Relaxed structures from a DFT study of the aqueous equilibrium [MoO2(C6H6O7)(OH)]⁻ ⇌ [MoO2(C6H5O7)(OH)]²⁻ + H⁺; ligand, in any protonation state: citrate

They can include metastable forms and fragments. Learned potentials proposed many of the starting structures.

A dissolved species (6 C, 6 H, 1 Mo and 10 O atoms, charge -2, singlet), relaxed in B3LYP-D4 in a continuum of water:
23
pbc="F F F"
Mo 1.824 1.84 -0.549
O 0.883 0.225 -1.092
C 0.025 -0.471 -0.218
C -1.364 0.193 -0.241
C -1.39 1.692 0.052
O -0.289 2.349 0.058
O -2.495 2.227 0.262
C -0.038 -1.93 -0.727
C -1.114 -2.848 -0.167
O -1.271 -2.897 1.142
O -1.792 -3.559 -0.898
C 0.636 -0.361 1.202
O 0.263 -1.138 2.114
O 1.486 0.562 1.347
H -1.79 0.054 -1.248
H -2.048 -0.299 0.466
H 0.934 -2.415 -0.536
H -0.183 -1.889 -1.813
O 3.46 1.315 -0.552
O 1.638 2.695 -2.029
O 2.064 3.248 0.754
H -0.661 -2.218 1.615
H 1.221 3.623 1.057

A dissolved species (6 C, 6 H, 1 Mo and 10 O atoms, charge -2, singlet), relaxed in B3LYP-D4 in a continuum of water:
23
pbc="F F F"
Mo 1.715 -1.683 -0.296
O -0.139 -0.467 -0.824
C -0.372 0.599 0.107
C -1.148 0.042 1.303
C -0.545 -1.169 2.007
O 0.484 -1.747 1.492
O -1.076 -1.569 3.054
C -1.161 1.718 -0.588
C -0.581 2.145 -1.942
O -0.002 1.231 -2.627
O -0.73 3.325 -2.322
C 1.015 1.102 0.576
O 1.982 0.249 0.416
O 1.168 2.209 1.082
H -2.149 -0.26 0.953
H -1.3 0.834 2.05
H -1.247 2.583 0.079
H -2.182 1.346 -0.781
O 2.267 -1.363 -1.879
O 3.082 -2.257 0.554
O 0.698 -3.25 -0.72
H -0.012 0.037 -1.723
H 0.235 -3.658 0.03

A dissolved species (6 C, 8 H, 1 Mo and 11 O atoms, charge -2, singlet), relaxed in B3LYP-D4 in a continuum of water:
26
pbc="F F F"
Mo -1.097 1.835 -0.704
O -0.287 0.37 0.418
C 0.296 -0.746 -0.185
C -0.794 -1.848 -0.45
C -1.764 -1.966 0.702
O -2.796 -1.125 0.717
O -1.652 -2.789 1.598
C 1.433 -1.303 0.67
C 2.568 -0.324 0.987
O 2.741 0.681 0.231
O 3.304 -0.605 1.968
C 0.749 -0.315 -1.595
O 0.175 0.784 -1.994
O 1.499 -0.986 -2.3
H -1.362 -1.587 -1.354
H -0.307 -2.818 -0.607
H 1.019 -1.685 1.614
H 1.887 -2.165 0.155
O -2.552 0.978 -1.057
O -1.517 2.773 0.908
O -1.066 3.129 -1.841
O 1.125 2.727 -0.197
H -2.748 -0.44 0
H -1.679 2.228 1.697
H 1.722 1.951 -0.001
H 1.104 3.248 0.62

A dissolved species (6 C, 8 H, 1 Mo and 11 O atoms, charge -2, singlet), relaxed in B3LYP-D4 in a continuum of water:
26
pbc="F F F"
Mo 0.719 1.348 2.059
O -0.458 0.818 0.621
C -0.421 -0.388 -0.105
C -1.86 -0.955 -0.076
C -2.211 -2.117 -0.99
O -3.262 -2.14 -1.617
O -1.376 -3.138 -1.062
C 0.111 -0.129 -1.546
C -0.396 1.211 -2.095
O 0.347 2.225 -1.908
O -1.506 1.238 -2.681
C 0.598 -1.303 0.605
O 1.343 -0.716 1.451
O 0.673 -2.517 0.32
H -2.088 -1.277 0.954
H -2.545 -0.135 -0.323
H -0.198 -0.947 -2.208
H 1.207 -0.11 -1.524
O -0.174 0.769 3.404
O 0.433 3.04 2.045
O 2.505 1.322 2.784
O 2.063 1.81 0.073
H -0.527 -2.971 -0.519
H 2.93 0.451 2.844
H 2.627 2.587 0.204
H 1.466 2.024 -0.707

A dissolved species (6 C, 8 H, 1 Mo and 11 O atoms, charge -2, singlet), relaxed in B3LYP-D4 in a continuum of water:
26
pbc="F F F"
Mo -2.454 1.372 -0.535
O -0.63 0.896 0.353
C 0.016 -0.345 0.247
C 0.169 -0.914 1.685
C 1.096 -2.094 1.924
O 1.045 -3.117 1.091
O 1.85 -2.126 2.889
C 1.389 -0.157 -0.457
C 2.222 0.993 0.082
O 1.555 2.062 0.482
O 3.445 0.967 0.102
C -0.858 -1.259 -0.633
O -1.843 -0.696 -1.195
O -0.572 -2.473 -0.761
H -0.829 -1.207 2.051
H 0.522 -0.097 2.327
H 1.991 -1.073 -0.43
H 1.21 0.079 -1.52
O -2.212 3.058 -0.158
O -3.499 0.767 0.717
O -3.441 1.349 -1.981
O -0.723 1.899 -2.323
H 0.553 1.819 0.458
H 0.404 -2.938 0.311
H 0.115 2.136 -1.895
H -0.519 1.098 -2.831

A dissolved species (6 C, 6 H, 1 Mo and 10 O atoms, charge -2, singlet), relaxed in B3LYP-D4 in a continuum of water:
23
pbc="F F F"
Mo 0.617 1.277 -2.373
O -0.068 0.939 -0.51
C 0.061 -0.284 0.185
C -1.174 -0.509 1.085
C -2.479 -0.662 0.335
O -3.371 0.167 0.356
O -2.645 -1.789 -0.362
C 1.346 -0.243 1.05
C 1.459 0.961 1.967
O 0.973 2.107 1.509
O 2.005 0.911 3.058
C 0.244 -1.408 -0.858
O 0.661 -1.003 -1.982
O -0.025 -2.591 -0.558
H -1.008 -1.416 1.684
H -1.278 0.345 1.766
H 1.447 -1.155 1.651
H 2.215 -0.186 0.371
O 2.311 1.113 -2.735
O -0.347 0.852 -3.76
O 0.361 2.988 -2.158
H -1.826 -2.342 -0.346
H 0.522 1.931 0.625

A dissolved species (6 C, 6 H, 1 Mo and 10 O atoms, charge -2, singlet), relaxed in B3LYP-D4 in a continuum of water:
23
pbc="F F F"
Mo 2.295 0.18 1.314
O 0.96 1.036 0.186
C -0.125 0.32 -0.358
C -1.271 0.277 0.668
C -0.898 -0.246 2.054
O 0.335 -0.416 2.346
O -1.826 -0.477 2.856
C -0.547 1.064 -1.647
C -1.876 0.703 -2.291
O -2.146 -0.574 -2.491
O -2.664 1.565 -2.661
C 0.38 -1.117 -0.643
O 1.445 -1.44 -0.038
O -0.261 -1.878 -1.403
H -1.649 1.305 0.799
H -2.111 -0.327 0.293
H -0.586 2.133 -1.406
H 0.234 0.921 -2.413
O 2.871 -1.385 2.283
O 2.505 1.374 2.531
O 3.644 0.392 0.267
H -1.413 -1.173 -2.096
H 2.704 -2.237 1.849

A dissolved species (6 C, 6 H, 1 Mo and 10 O atoms, charge -2, singlet), relaxed in B3LYP-D4 in a continuum of water:
23
pbc="F F F"
Mo -0.551 -1.399 -2.316
O 0.227 -0.773 -0.561
C 0.008 0.496 0.023
C -0.323 0.323 1.511
C -1.529 -0.546 1.758
O -1.46 -1.199 2.922
O -2.488 -0.637 1.014
C 1.286 1.355 -0.149
C 2.575 0.684 0.293
O 3.514 1.305 0.768
O 2.664 -0.624 0.091
C -1.129 1.202 -0.747
O -1.482 0.593 -1.812
O -1.586 2.283 -0.347
H -0.539 1.307 1.958
H 0.539 -0.093 2.051
H 1.417 1.573 -1.223
H 1.19 2.312 0.378
O 0.449 -2.825 -2.182
O -2.18 -2.01 -2.415
O -0.084 -0.674 -3.83
H -2.284 -1.704 3.064
H 1.766 -0.948 -0.252

A dissolved species with 12 outer waters (6 C, 30 H, 1 Mo and 22 O atoms, charge -2, singlet), relaxed in B3LYP-D4 in a continuum of water:
59
pbc="F F F"
Mo 1.012 0.59 -1.156
O 0.23 -1.079 -1.839
C -0.431 -1.987 -0.992
C -1.9 -1.547 -0.834
C -2.084 -0.082 -0.477
O -1.048 0.645 -0.263
O -3.241 0.369 -0.367
C -0.322 -3.384 -1.649
C -1.313 -4.431 -1.18
O -1.348 -4.712 0.107
O -2.049 -5.025 -1.962
C 0.296 -1.96 0.372
O 0.092 -2.88 1.199
O 1.067 -0.973 0.554
H -2.431 -1.733 -1.78
H -2.411 -2.139 -0.06
H 0.693 -3.783 -1.49
H -0.466 -3.251 -2.726
O 2.689 0.277 -1.371
O 0.554 1.532 -2.518
O 1.203 1.897 0.215
H -0.76 -4.064 0.629
H 0.431 2.454 0.505
O 3.883 1.303 2.908
H 2.996 0.89 3.078
H 4.367 1.259 3.746
O -0.749 3.551 1.196
H -0.937 2.92 1.921
H -1.553 3.498 0.625
O 1.466 5.198 1.864
H 2.195 4.583 1.624
H 0.655 4.706 1.621
O -1.189 -1.029 -4.3
H -0.679 -0.992 -3.465
H -1.666 -1.885 -4.259
O -2.661 -3.492 -4.278
H -2.448 -4.001 -5.074
H -2.434 -4.088 -3.531
O 1.5 0.035 3.087
H 0.65 0.528 3.098
H 1.48 -0.381 2.195
O -0.999 1.156 2.582
H -1.025 0.877 1.643
H -1.784 0.761 2.989
O -2.981 3.097 -0.371
H -3.835 3.535 -0.237
H -3.155 2.122 -0.309
O 0.763 -2.576 3.917
H 1.057 -1.643 3.859
H 0.532 -2.771 2.984
O 3.388 3.308 1.034
H 3.672 2.732 1.776
H 2.654 2.788 0.631
O 4.662 -0.226 0.649
H 4.414 0.307 1.434
H 3.965 -0.045 -0.012
O -1.637 3.308 -2.833
H -2.128 3.256 -1.984
H -0.899 2.675 -2.728

A dissolved species with 12 outer waters (6 C, 30 H, 1 Mo and 22 O atoms, charge -2, singlet), relaxed in B3LYP-D4 in a continuum of water:
59
pbc="F F F"
Mo 0.975 1.06 -0.888
O -0.079 -0.46 -1.476
C -1.003 -1.105 -0.634
C -2.337 -0.336 -0.662
C -2.234 1.152 -0.353
O -1.098 1.731 -0.382
O -3.292 1.768 -0.09
C -1.163 -2.546 -1.169
C -2.297 -3.395 -0.625
O -2.47 -3.459 0.677
O -3.017 -4.048 -1.376
C -0.41 -1.06 0.795
O -0.812 -1.832 1.69
O 0.471 -0.162 0.962
H -2.759 -0.425 -1.675
H -3.064 -0.78 0.033
H -0.226 -3.097 -0.983
H -1.301 -2.477 -2.255
O 2.536 0.313 -0.927
O 0.902 1.948 -2.378
O 1.34 2.397 0.394
H -1.815 -2.841 1.169
H 0.669 2.769 1.057
O 3.768 -1.825 2.293
H 3.29 -2.141 1.493
H 3.131 -1.219 2.732
O 1.937 0.142 3.244
H 1.382 -0.021 2.444
H 2.528 0.882 2.96
O 2.502 -2.434 -0.124
H 2.503 -1.52 -0.475
H 3.076 -2.931 -0.726
O 4.874 0.206 0.688
H 4.615 -0.533 1.286
H 4.148 0.228 0.031
O -4.975 -5.714 -0.292
H -4.273 -5.113 -0.632
H -4.907 -5.641 0.672
O -0.142 1.618 4.304
H 0.111 2.022 5.148
H 0.636 1.069 4.037
O -1.544 2.12 -3.681
H -0.669 2.112 -3.233
H -1.411 2.658 -4.476
O -2.168 -0.501 -4.361
H -2.55 -0.457 -5.25
H -1.947 0.435 -4.139
O -2.735 4.023 1.325
H -3.411 4.074 2.017
H -2.979 3.229 0.78
O 3.489 2.16 2.134
H 2.775 2.321 1.475
H 4.102 1.55 1.662
O -0.191 3.445 2.226
H -0.239 2.813 2.982
H -1.123 3.626 1.952
O 3.018 1.556 -4.164
H 2.265 1.704 -3.552
H 3.596 0.945 -3.683
